Relaxed structures from a DFT study of H in place of O at the 180° domain wall on (010) in polar orthorhombic (Pca21) Hf0.5Zr0.5O2

They can include metastable forms and reference structures, such as a clean host or a free molecule. Learned potentials proposed many of the starting structures, and made any amorphous part.

The defect with the wall at one place (HHf28O111Zr28, charge +1), relaxed in r2SCAN+rVV10:
168
Lattice="5.0629 5.2509 0 -5.0629 5.2509 0 0.001 0.0001 35.2089" pbc="T T T"
O -1.252 1.366 0.221
O -3.8 6.504 0.225
O 1.263 6.504 0.225
O -1.252 6.617 0.222
Hf 0.037 2.801 1.167
Zr -2.495 5.07 1.175
Zr 2.567 5.07 1.175
Hf 0.038 8.052 1.167
O -3.147 3.265 2.106
O 1.916 3.266 2.106
O -0.606 4.558 2.134
O -0.606 9.809 2.134
O -0.601 1.929 2.884
O -3.145 5.897 2.909
O 1.918 5.897 2.909
O -0.601 7.18 2.884
Hf 0.05 0.172 3.866
Hf 0.05 5.423 3.866
Zr -2.481 7.702 3.861
Zr 2.582 7.702 3.861
O -1.208 3.864 4.816
O -3.754 4.008 4.814
O 1.309 4.008 4.814
O -1.208 9.115 4.816
O 1.307 1.382 5.238
O -1.209 6.489 5.236
O 3.854 6.489 5.236
O 1.307 6.633 5.238
Hf 0.05 2.799 6.189
Zr -2.482 5.079 6.196
Zr 2.581 5.079 6.196
Hf 0.05 8.05 6.189
O -3.146 3.275 7.143
O 1.917 3.274 7.143
O -0.602 4.559 7.167
O -0.602 9.809 7.167
O -0.611 1.936 7.917
O -3.151 5.896 7.946
O 1.912 5.896 7.946
O -0.611 7.187 7.917
Hf 0.032 0.182 8.888
Hf 0.032 5.433 8.888
Zr -2.5 7.701 8.882
Zr 2.562 7.701 8.882
O 1.257 3.886 9.827
O -1.258 4 9.829
O 3.804 4 9.829
O 1.258 9.136 9.828
O 1.284 1.377 10.275
O -1.231 6.508 10.278
O 3.832 6.508 10.278
O 1.284 6.628 10.275
Hf -0.01 2.809 11.193
Zr -2.54 5.079 11.2
Zr 2.523 5.079 11.199
Hf -0.01 8.059 11.195
O -1.884 3.278 12.161
O 0.636 4.559 12.19
O -1.885 8.529 12.162
O 0.637 9.81 12.19
O 0.616 1.938 12.934
O 0.614 7.19 12.936
O -1.905 5.901 12.962
O 3.158 5.903 12.96
Hf -0.041 0.18 13.892
Hf -0.041 5.428 13.894
Zr -2.573 7.709 13.884
Zr 2.491 7.71 13.884
O 1.224 3.864 14.875
O -1.292 4.018 14.876
O 3.771 4.019 14.873
O 1.224 9.12 14.877
O -1.305 1.4 15.285
O -3.853 6.487 15.288
O 1.21 6.489 15.284
O -1.307 6.649 15.29
Hf -0.037 2.798 16.225
Zr -2.57 5.09 16.228
Zr 2.493 5.091 16.223
Hf -0.039 8.056 16.215
O -1.872 3.303 17.226
O 0.641 4.543 17.241
O -1.873 8.553 17.225
O 0.644 9.789 17.256
O 0.624 7.176 17.945
O 0.63 1.925 17.963
O -1.904 5.917 17.984
O 3.172 5.917 17.969
Hf -0.055 0.18 18.928
Hf -0.053 5.436 18.909
Zr -2.581 7.721 18.914
Zr 2.461 7.713 18.903
O 1.204 3.873 19.9
O -1.298 4.025 19.921
O 3.753 4.038 19.93
O 1.212 9.116 19.932
O -1.336 1.417 20.298
O 1.186 6.472 20.316
O -1.323 6.664 20.315
O 1.179 1.26 20.368
Hf -0.079 2.835 21.194
Zr -2.583 5.1 21.283
Zr 2.481 5.095 21.273
Hf -0.053 8.046 21.269
O -1.847 3.314 22.28
O 3.19 3.308 22.283
O 0.665 4.455 22.32
O 0.653 9.82 22.309
H 0.643 1.908 22.94
O -1.903 5.949 22.998
O 3.243 5.949 22.969
O 0.645 7.138 22.956
Hf 4.974 5.342 24.013
Hf -0.061 5.401 23.981
Zr -2.527 7.729 24.014
Zr 2.473 7.706 23.974
O 1.185 3.802 24.934
O -1.334 4.035 24.951
O 3.737 4.017 24.96
O 1.182 9.056 24.963
O -3.861 6.454 25.22
O -1.31 1.394 25.332
O 1.204 6.436 25.327
O -1.305 6.654 25.352
Hf -0.067 2.784 26.331
Zr -2.597 5.081 26.342
Zr 2.462 5.082 26.37
Hf -0.04 8.015 26.363
O -1.885 3.29 27.29
O 0.638 4.524 27.316
O -1.876 8.536 27.292
O 0.635 9.784 27.308
O 0.68 1.877 27.97
O -1.852 5.916 28.024
O 3.207 5.922 28.033
O 0.676 7.136 28.012
Hf -0.028 0.156 29.039
Hf -0.031 5.404 29.046
Zr -2.561 7.698 29.03
Zr 2.506 7.705 29.042
O 1.215 3.84 29.973
O -1.301 4.013 29.978
O 3.763 4.013 29.973
O 1.216 9.095 29.974
O -1.281 1.381 30.383
O -3.832 6.476 30.374
O 1.233 6.475 30.386
O -1.284 6.631 30.383
Hf -0.033 2.791 31.373
Zr -2.568 5.073 31.381
Zr 2.498 5.07 31.379
Hf -0.035 8.04 31.37
O -1.897 3.265 32.301
O 0.623 4.552 32.326
O -1.897 8.514 32.301
O 0.622 9.804 32.325
O 0.649 1.919 33.068
O -1.876 5.894 33.098
O 3.188 5.894 33.096
O 0.645 7.173 33.07
Hf -0.003 0.173 34.069
Hf -0.002 5.424 34.069
Zr -2.532 7.695 34.066
Zr 2.53 7.695 34.065
O -1.224 3.874 34.983
O -3.771 3.995 34.985
O 1.292 3.995 34.985
O -1.224 9.125 34.984

The defect with the wall at one place (HHf28O111Zr28, charge +1), relaxed in r2SCAN+rVV10:
168
Lattice="5.0629 5.2509 0 -5.0629 5.2509 0 0.001 0.0001 35.2089" pbc="T T T"
O -1.223 1.376 0.225
O -3.77 6.506 0.228
O 1.293 6.506 0.228
O -1.223 6.626 0.225
Hf 0.071 2.806 1.144
Zr -2.462 5.077 1.149
Zr 2.601 5.077 1.149
Hf 0.071 8.057 1.145
O -3.116 3.276 2.112
O 1.946 3.276 2.112
O -0.575 4.557 2.141
O -0.575 9.808 2.141
O -0.555 1.936 2.885
O -3.097 5.901 2.91
O 1.967 5.899 2.912
O -0.553 7.188 2.886
Hf 0.102 0.178 3.842
Hf 0.103 5.426 3.844
Zr -2.429 7.708 3.835
Zr 2.635 7.707 3.834
O -1.162 3.862 4.825
O -3.709 4.017 4.823
O 1.354 4.016 4.827
O -1.163 9.118 4.827
O -1.148 1.234 5.238
O -1.149 6.486 5.234
O -3.696 6.649 5.235
O 1.368 6.647 5.24
Hf 0.098 2.796 6.175
Zr -2.431 5.089 6.173
Zr 2.632 5.088 6.178
Hf 0.101 8.053 6.165
O -3.128 3.3 7.176
O 1.933 3.301 7.176
O -0.58 4.54 7.192
O -0.583 9.787 7.207
O -0.569 1.922 7.913
O -3.11 5.916 7.918
O 1.965 5.915 7.934
O -0.563 7.174 7.895
Hf 0.117 0.178 8.877
Hf 0.115 5.434 8.86
Zr -2.398 7.711 8.853
Zr 2.643 7.719 8.864
O -1.142 3.871 9.851
O -3.691 4.038 9.88
O 1.36 4.024 9.873
O -1.149 9.115 9.883
O -3.665 6.667 10.247
O -1.117 1.258 10.318
O -1.124 6.47 10.265
O 1.385 6.663 10.265
Hf 0.141 2.834 11.145
Zr -2.42 5.094 11.223
Zr 2.646 5.098 11.234
Hf 0.115 8.044 11.219
O -3.129 3.307 12.233
O 1.908 3.314 12.232
O -0.605 4.454 12.27
O -0.591 9.819 12.26
H -0.583 1.909 12.89
O -3.181 5.949 12.918
O 1.965 5.949 12.948
O -0.584 7.137 12.905
Hf 0.124 5.399 13.931
Zr -2.411 7.705 13.924
Hf -4.912 5.342 13.964
Zr 2.589 7.729 13.964
O -1.123 3.803 14.885
O -3.674 4.018 14.91
O 1.396 4.035 14.901
O -1.12 9.056 14.914
O -1.14 1.203 15.17
O -1.141 6.435 15.276
O -3.691 6.645 15.282
O 1.367 6.653 15.302
Hf 0.13 2.784 16.281
Zr -2.399 5.082 16.321
Zr 2.66 5.081 16.293
Hf 0.102 8.016 16.313
O -3.123 3.285 17.242
O 1.949 3.29 17.24
O -0.574 4.525 17.267
O -0.571 9.786 17.257
O -0.617 1.878 17.921
O -3.143 5.922 17.984
O 1.915 5.916 17.975
O -0.613 7.137 17.962
Hf 0.091 0.157 18.989
Hf 0.094 5.405 18.996
Zr -2.443 7.706 18.993
Zr 2.623 7.699 18.98
O -1.153 3.841 19.924
O -3.701 4.013 19.923
O 1.363 4.014 19.928
O -1.153 9.097 19.924
O -1.168 1.226 20.324
O -1.171 6.477 20.336
O -3.72 6.633 20.334
O 1.347 6.631 20.333
Hf 0.096 2.791 21.323
Zr -2.436 5.071 21.329
Zr 2.631 5.074 21.332
Hf 0.098 8.041 21.32
O -3.103 3.264 22.25
O 1.96 3.266 22.251
O -0.561 4.553 22.276
O -0.559 9.805 22.275
O -0.586 1.92 23.018
O -3.124 5.895 23.047
O 1.939 5.894 23.049
O -0.582 7.174 23.021
Hf 0.065 0.173 24.02
Hf 0.065 5.424 24.019
Zr -2.467 7.696 24.015
Zr 2.595 7.696 24.016
O 1.287 3.874 24.933
O -1.229 3.995 24.935
O 3.834 3.995 24.935
O 1.286 9.125 24.933
O -1.202 1.253 25.384
O 1.314 1.366 25.38
O -1.202 6.504 25.384
O 1.314 6.617 25.381
Hf 0.025 2.801 26.326
Zr -2.506 5.07 26.334
Zr 2.557 5.07 26.334
Hf 0.024 8.052 26.327
O -1.854 3.265 27.265
O 0.668 4.557 27.294
O -1.854 8.516 27.265
O 0.668 9.808 27.294
O 0.663 1.929 28.043
O 0.663 7.18 28.043
O -1.856 5.897 28.069
O 3.207 5.897 28.068
Hf 0.012 0.171 29.026
Hf 0.012 5.422 29.026
Zr -2.52 7.702 29.02
Zr 2.543 7.702 29.02
O 1.27 3.863 29.975
O -1.246 4.007 29.973
O 3.817 4.007 29.973
O 1.27 9.114 29.975
O -1.245 1.381 30.397
O -3.792 6.489 30.395
O 1.271 6.489 30.395
O -1.245 6.632 30.398
Hf 0.012 2.798 31.348
Hf 0.012 8.049 31.348
Zr -2.519 5.078 31.355
Zr 2.544 5.078 31.355
O -1.854 3.273 32.302
O 0.664 4.557 32.327
O -1.854 8.524 32.302
O 0.664 9.808 32.327
O 0.673 1.935 33.076
O -1.849 5.895 33.105
O 3.213 5.895 33.105
O 0.673 7.186 33.076
Hf 0.03 0.18 34.047
Hf 0.03 5.431 34.047
Zr -2.5 7.7 34.041
Zr 2.563 7.7 34.041
O -1.195 3.884 34.986
O -3.742 3.998 34.989
O 1.321 3.998 34.988
O -1.195 9.135 34.986

The defect with the wall at one place (HHf28O111Zr28, charge +1), relaxed in r2SCAN+rVV10:
168
Lattice="5.0629 5.2509 0 -5.0629 5.2509 0 0.001 0.0001 35.2089" pbc="T T T"
O -1.262 1.371 0.224
O -3.809 6.505 0.228
O 1.254 6.505 0.228
O -1.262 6.622 0.224
Hf 0.029 2.804 1.157
Zr -2.503 5.074 1.163
Zr 2.559 5.074 1.163
Hf 0.029 8.055 1.157
O 1.907 3.27 2.109
O -0.615 4.559 2.137
O 1.907 8.521 2.109
O -0.615 9.81 2.137
O -0.604 1.934 2.887
O -3.148 5.897 2.912
O 1.915 5.898 2.912
O -0.604 7.185 2.887
Zr -2.485 7.704 3.849
Zr 2.577 7.704 3.849
Hf 0.046 0.174 3.856
Hf 0.046 5.426 3.856
O -1.217 3.867 4.819
O -3.763 4.009 4.816
O 1.3 4.009 4.816
O -1.217 9.117 4.819
O 1.306 1.385 5.241
O -1.211 6.49 5.239
O 3.852 6.491 5.238
O 1.306 6.636 5.241
Hf 0.044 2.8 6.178
Zr -2.487 5.081 6.184
Zr 2.576 5.082 6.185
Hf 0.044 8.051 6.179
O -3.154 3.279 7.146
O 1.91 3.278 7.144
O -0.609 4.557 7.171
O -0.608 9.809 7.17
O -0.612 1.94 7.918
O -3.152 5.896 7.949
O 1.912 5.895 7.949
O -0.612 7.19 7.921
Hf 0.03 0.185 8.877
Hf 0.031 5.433 8.879
Zr -2.504 7.701 8.87
Zr 2.562 7.703 8.871
O 1.256 3.885 9.828
O -1.259 3.998 9.834
O 3.803 4 9.831
O 1.257 9.142 9.83
O 1.284 1.38 10.28
O -1.232 6.508 10.283
O 3.832 6.508 10.278
O 1.284 6.634 10.277
Hf -0.012 2.808 11.189
Zr -2.544 5.081 11.191
Zr 2.52 5.082 11.186
Hf -0.015 8.065 11.179
O -1.885 3.282 12.168
O 0.63 4.563 12.184
O -1.886 8.532 12.167
O 0.633 9.809 12.199
O 0.611 1.942 12.949
O 0.605 7.194 12.932
O -1.922 5.901 12.969
O 3.153 5.902 12.954
Hf -0.05 0.183 13.892
Hf -0.048 5.441 13.874
Zr -2.575 7.716 13.879
Zr 2.467 7.708 13.868
O 1.211 3.881 14.857
O -1.291 4.019 14.878
O 3.76 4.031 14.887
O 1.219 9.124 14.889
O 1.189 1.265 15.336
O -1.326 1.411 15.266
O 1.196 6.478 15.284
O -1.314 6.659 15.283
Hf -0.071 2.838 16.153
Zr -2.576 5.099 16.244
Zr 2.489 5.094 16.234
Hf -0.045 8.048 16.229
O -1.845 3.313 17.239
O -1.871 8.557 17.241
O 0.667 4.458 17.279
O 0.654 9.823 17.267
H 0.641 1.911 17.904
O 3.24 5.947 17.934
O 0.644 7.141 17.921
O -1.904 5.948 17.962
Hf -0.059 5.402 18.942
Zr 2.475 7.706 18.934
Hf -0.086 0.093 18.974
Zr -2.525 7.73 18.975
O 1.187 3.805 19.895
O -1.332 4.035 19.911
O 3.739 4.018 19.921
O 1.184 9.058 19.924
O -3.859 6.456 20.181
O -1.308 1.395 20.293
O 1.206 6.437 20.288
O -1.303 6.654 20.313
Hf -0.065 2.785 21.292
Zr -2.596 5.082 21.303
Zr 2.463 5.083 21.331
Hf -0.038 8.016 21.324
O -1.883 3.293 22.252
O 0.64 4.524 22.279
O -1.874 8.538 22.255
O 0.638 9.784 22.271
O 0.68 1.877 22.93
O -1.853 5.918 22.984
O 3.207 5.925 22.992
O 0.676 7.136 22.972
Hf -0.032 0.157 24
Hf -0.035 5.404 24.006
Zr -2.565 7.701 23.991
Zr 2.502 7.708 24.003
O 1.21 3.837 24.941
O -1.306 4.019 24.946
O 3.758 4.019 24.941
O 1.21 9.092 24.942
O -1.284 1.39 25.34
O -3.836 6.471 25.332
O 1.23 6.47 25.344
O -1.288 6.639 25.34
Hf -0.035 2.787 26.338
Zr -2.57 5.079 26.346
Zr 2.496 5.075 26.344
Hf -0.036 8.037 26.335
O -1.875 3.282 27.286
O 0.647 4.535 27.313
O -1.875 8.531 27.285
O 0.645 9.786 27.311
O 0.663 1.9 28.011
O -1.86 5.915 28.04
O 3.203 5.915 28.038
O 0.659 7.154 28.014
Hf -0.025 0.163 29.034
Hf -0.024 5.414 29.033
Zr -2.556 7.704 29.029
Zr 2.505 7.704 29.028
O 1.225 3.851 29.978
O -1.292 4.013 29.976
O 3.771 4.013 29.976
O 1.225 9.102 29.978
O -1.283 1.383 30.388
O -3.83 6.481 30.387
O 1.233 6.481 30.387
O -1.283 6.634 30.39
Hf -0.031 2.795 31.361
Zr -2.562 5.075 31.369
Zr 2.5 5.075 31.369
Hf -0.031 8.045 31.361
O -1.896 3.269 32.303
O 0.623 4.555 32.328
O -1.896 8.52 32.303
O 0.623 9.807 32.328
O 0.638 1.928 33.074
O -1.884 5.895 33.102
O 3.179 5.895 33.102
O 0.638 7.179 33.074
Hf -0.009 0.177 34.059
Hf -0.009 5.428 34.059
Zr -2.54 7.698 34.054
Zr 2.523 7.699 34.054
O -1.234 3.88 34.986
O -3.781 3.997 34.988
O 1.282 3.997 34.988
O -1.234 9.131 34.986

The defect with the wall at one place (HHf28O111Zr28, charge +1), relaxed in r2SCAN+rVV10:
168
Lattice="5.0629 5.2509 0 -5.0629 5.2509 0 0.001 0.0001 35.2089" pbc="T T T"
O -1.265 1.373 0.224
O -3.812 6.508 0.228
O 1.251 6.508 0.228
O -1.265 6.623 0.224
Hf 0.025 2.805 1.158
Zr -2.508 5.076 1.164
Zr 2.555 5.076 1.164
Hf 0.025 8.057 1.158
O 1.899 3.274 2.111
O -0.622 4.559 2.14
O 1.899 8.525 2.111
O -0.622 9.81 2.14
O -0.611 1.936 2.886
O -3.154 5.901 2.911
O 1.909 5.901 2.911
O -0.611 7.187 2.885
Zr -2.489 7.708 3.849
Zr 2.574 7.708 3.849
Hf 0.042 0.177 3.856
Hf 0.042 5.428 3.856
O -1.222 3.865 4.826
O -3.768 4.017 4.824
O 1.295 4.017 4.824
O -1.221 9.116 4.825
O 1.301 1.396 5.238
O -1.215 6.487 5.236
O 3.848 6.487 5.236
O 1.301 6.647 5.238
Hf 0.035 2.8 6.183
Zr -2.496 5.088 6.189
Zr 2.567 5.089 6.19
Hf 0.035 8.05 6.183
O 1.874 3.298 7.17
O -0.646 4.543 7.197
O 1.873 8.549 7.17
O -0.645 9.794 7.196
O -0.638 1.926 7.904
O -3.18 5.918 7.931
O 1.883 5.918 7.93
O -0.639 7.176 7.904
Hf 0.038 0.178 8.88
Hf 0.037 5.429 8.881
Zr -2.495 7.713 8.873
Zr 2.57 7.715 8.873
O -1.229 3.868 9.867
O -3.773 4.024 9.863
O 1.289 4.021 9.861
O -1.226 9.119 9.864
O 1.305 1.397 10.28
O -1.212 6.492 10.275
O 3.851 6.491 10.274
O 1.304 6.651 10.274
Hf 0.038 2.804 11.212
Zr -2.494 5.092 11.219
Zr 2.569 5.088 11.21
Hf 0.037 8.058 11.205
O -3.169 3.293 12.191
O 1.902 3.286 12.189
O -0.623 4.56 12.213
O -0.621 9.814 12.22
O -0.616 1.946 12.963
O -3.157 5.902 13.008
O 1.894 5.909 12.974
O -0.621 7.204 12.956
Hf 0.026 0.182 13.914
Hf 0.024 5.451 13.899
Zr -2.506 7.711 13.907
Zr 2.542 7.698 13.898
O 1.244 3.903 14.851
O -1.259 3.995 14.872
O 3.796 4.001 14.883
O 1.254 9.141 14.884
O -1.234 6.507 15.316
O 3.822 6.508 15.305
O 1.279 6.625 15.316
O 1.277 1.405 15.362
Hf -0.045 2.846 16.156
Zr -2.547 5.087 16.246
Zr 2.523 5.079 16.236
Hf -0.016 8.052 16.232
O -1.857 3.285 17.219
O -4.423 4.59 17.246
O -1.881 8.532 17.222
O 0.655 4.473 17.263
H 0.614 1.919 17.925
O -1.919 5.926 17.988
O 3.21 5.92 17.968
O 0.62 7.158 17.951
Hf -0.051 5.403 18.948
Zr 2.481 7.697 18.941
Hf -0.079 0.092 18.976
Zr -2.513 7.72 18.978
O 1.199 3.807 19.888
O -1.321 4.023 19.907
O 3.752 4.006 19.918
O 1.194 9.064 19.919
O -3.85 6.46 20.186
O -1.296 1.387 20.3
O 1.216 6.441 20.298
O -1.293 6.644 20.323
Hf -0.055 2.784 21.29
Zr -2.586 5.078 21.302
Zr 2.474 5.078 21.329
Hf -0.028 8.016 21.323
O -1.878 3.289 22.25
O 0.646 4.524 22.276
O -1.869 8.534 22.253
O 0.642 9.785 22.268
O 0.681 1.877 22.932
O -1.852 5.913 22.987
O 3.208 5.921 22.994
O 0.676 7.138 22.976
Hf -0.028 0.155 24
Hf -0.031 5.403 24.005
Zr -2.56 7.699 23.991
Zr 2.506 7.707 24.002
O 1.214 3.836 24.94
O -1.302 4.017 24.945
O 3.762 4.017 24.94
O 1.215 9.092 24.941
O -1.28 1.388 25.34
O -3.832 6.47 25.332
O 1.234 6.469 25.344
O -1.284 6.637 25.34
Hf -0.032 2.787 26.337
Zr -2.567 5.077 26.346
Zr 2.5 5.074 26.344
Hf -0.033 8.037 26.335
O -1.872 3.281 27.285
O 0.65 4.535 27.312
O -1.872 8.53 27.285
O 0.648 9.786 27.311
O 0.665 1.9 28.011
O -1.858 5.914 28.04
O 3.205 5.915 28.038
O 0.66 7.154 28.014
Hf -0.024 0.163 29.033
Hf -0.023 5.414 29.033
Zr -2.555 7.704 29.028
Zr 2.506 7.704 29.027
O 1.225 3.851 29.978
O -1.292 4.013 29.976
O 3.771 4.013 29.976
O 1.225 9.102 29.978
O -1.283 1.383 30.388
O -3.83 6.482 30.387
O 1.233 6.481 30.387
O -1.283 6.634 30.389
Hf -0.032 2.795 31.36
Zr -2.562 5.076 31.369
Zr 2.5 5.076 31.369
Hf -0.031 8.046 31.361
O -1.897 3.27 32.303
O 0.622 4.556 32.328
O -1.897 8.521 32.303
O 0.622 9.808 32.328
O 0.637 1.929 33.073
O -1.886 5.897 33.102
O 3.177 5.897 33.102
O 0.637 7.18 33.073
Hf -0.011 0.178 34.059
Hf -0.012 5.429 34.059
Zr -2.542 7.7 34.054
Zr 2.521 7.7 34.054
O -1.237 3.882 34.987
O -3.784 3.998 34.989
O 1.279 3.998 34.989
O -1.237 9.133 34.987

The defect with the wall at one place (HHf28O111Zr28, charge +1), relaxed in r2SCAN+rVV10:
168
Lattice="5.0629 5.2509 0 -5.0629 5.2509 0 0.001 0.0001 35.2089" pbc="T T T"
O -1.21 1.37 0.22
O -3.758 6.506 0.223
O 1.305 6.506 0.223
O -1.21 6.621 0.22
Hf 0.08 2.803 1.153
Zr -2.453 5.074 1.16
Zr 2.61 5.074 1.16
Hf 0.08 8.055 1.153
O -3.108 3.272 2.108
O 1.955 3.272 2.108
O -0.567 4.557 2.136
O -0.567 9.808 2.136
O -0.554 1.933 2.881
O -3.098 5.899 2.907
O 1.965 5.899 2.907
O -0.554 7.184 2.881
Zr -2.431 7.706 3.845
Zr 2.631 7.706 3.845
Hf 0.1 0.174 3.852
Hf 0.1 5.425 3.852
O -1.163 3.862 4.822
O -3.709 4.014 4.82
O 1.354 4.014 4.82
O -1.163 9.113 4.822
O -1.157 1.233 5.231
O -1.157 6.484 5.231
O -3.704 6.644 5.233
O 1.359 6.644 5.234
Hf 0.094 2.797 6.178
Zr -2.437 5.086 6.186
Zr 2.626 5.086 6.186
Hf 0.094 8.047 6.18
O -3.132 3.296 7.169
O 1.93 3.297 7.168
O -0.589 4.538 7.195
O -0.589 9.789 7.195
O -0.58 1.92 7.897
O -3.121 5.916 7.924
O 1.943 5.915 7.925
O -0.578 7.171 7.899
Hf 0.101 0.175 8.876
Hf 0.101 5.423 8.877
Zr -2.43 7.713 8.869
Zr 2.634 7.711 8.868
O -1.162 3.856 9.866
O -3.709 4.024 9.865
O 1.354 4.023 9.867
O -1.163 9.113 9.867
O -1.146 1.23 10.27
O -1.147 6.483 10.266
O -3.695 6.654 10.267
O 1.37 6.653 10.271
Hf 0.099 2.796 11.213
Zr -2.431 5.092 11.212
Zr 2.632 5.09 11.216
Hf 0.101 8.053 11.203
O -3.129 3.301 12.213
O 1.933 3.301 12.212
O -0.581 4.543 12.227
O -0.585 9.789 12.243
O -0.57 7.177 12.934
O -0.576 1.925 12.95
O -3.117 5.916 12.957
O 1.956 5.917 12.971
Hf 0.106 0.179 13.915
Hf 0.104 5.438 13.898
Zr -2.409 7.711 13.892
Zr 2.632 7.717 13.902
O -1.155 3.88 14.878
O -3.704 4.031 14.911
O 1.35 4.02 14.898
O -1.162 9.121 14.916
O -1.136 6.48 15.311
O -3.677 6.656 15.29
O 1.371 6.654 15.309
O -1.132 1.267 15.355
Hf 0.134 2.841 16.171
Zr -2.429 5.089 16.257
Zr 2.637 5.097 16.27
Hf 0.106 8.05 16.254
O -3.098 3.281 17.238
O 1.937 3.291 17.231
O -0.574 4.478 17.276
O -0.564 9.843 17.267
H -0.549 1.922 17.945
O -3.163 5.916 17.988
O 1.97 5.919 18.017
O -0.575 7.168 17.973
Hf 0.097 0.108 19.004
Hf 0.069 5.417 18.972
Zr -2.464 7.694 18.961
Zr 2.535 7.722 19.002
O 1.279 3.868 19.889
O -1.242 3.983 19.879
O 3.829 3.982 19.915
O 1.261 9.119 19.905
O -1.19 1.268 20.222
O 1.312 1.361 20.33
O -1.202 6.488 20.336
O 1.307 6.621 20.356
Hf 0.028 2.798 21.294
Zr -2.498 5.072 21.319
Zr 2.553 5.069 21.289
Hf -0.002 8.034 21.328
O -1.852 3.255 22.212
O 0.673 4.553 22.248
O -1.865 8.511 22.232
O 0.67 9.8 22.252
O 0.676 1.916 22.989
O -1.841 5.896 23.021
O 3.232 5.91 22.983
O 0.667 7.167 23.01
Hf 0.015 0.163 23.997
Hf 0.018 5.407 24.007
Zr -2.52 7.7 24.004
Zr 2.546 7.701 23.995
O 1.262 3.847 24.938
O -1.254 4.006 24.931
O 3.809 4.011 24.931
O 1.265 9.099 24.935
O -1.238 1.381 25.337
O -3.784 6.474 25.345
O 1.285 6.473 25.345
O -1.235 6.629 25.35
Hf 0.014 2.785 26.332
Zr -2.516 5.073 26.34
Zr 2.549 5.073 26.342
Hf 0.018 8.038 26.33
O -1.827 3.277 27.278
O -4.37 4.535 27.306
O 0.693 4.534 27.306
O -1.826 8.528 27.278
O 0.706 1.903 28.012
O -1.816 5.909 28.04
O 3.251 5.912 28.037
O 0.706 7.153 28.01
Hf 0.026 0.162 29.03
Hf 0.025 5.413 29.029
Zr -2.507 7.702 29.024
Zr 2.556 7.702 29.025
O 1.276 3.85 29.973
O -1.241 4.01 29.971
O 3.822 4.011 29.971
O 1.276 9.101 29.974
O -1.233 1.381 30.385
O -3.779 6.481 30.384
O 1.284 6.48 30.382
O -1.232 6.632 30.386
Hf 0.02 2.794 31.356
Zr -2.511 5.074 31.365
Zr 2.551 5.074 31.364
Hf 0.02 8.045 31.356
O -1.845 3.268 32.299
O -4.389 4.555 32.324
O 0.673 4.555 32.323
O -1.845 8.519 32.299
O 0.689 1.927 33.069
O -1.833 5.894 33.098
O 3.23 5.894 33.098
O 0.69 7.178 33.069
Zr -2.488 7.698 34.05
Zr 2.575 7.698 34.05
Hf 0.042 0.176 34.055
Hf 0.042 5.427 34.055
O -1.183 3.879 34.983
O -3.729 3.996 34.985
O 1.334 3.997 34.985
O -1.183 9.13 34.983
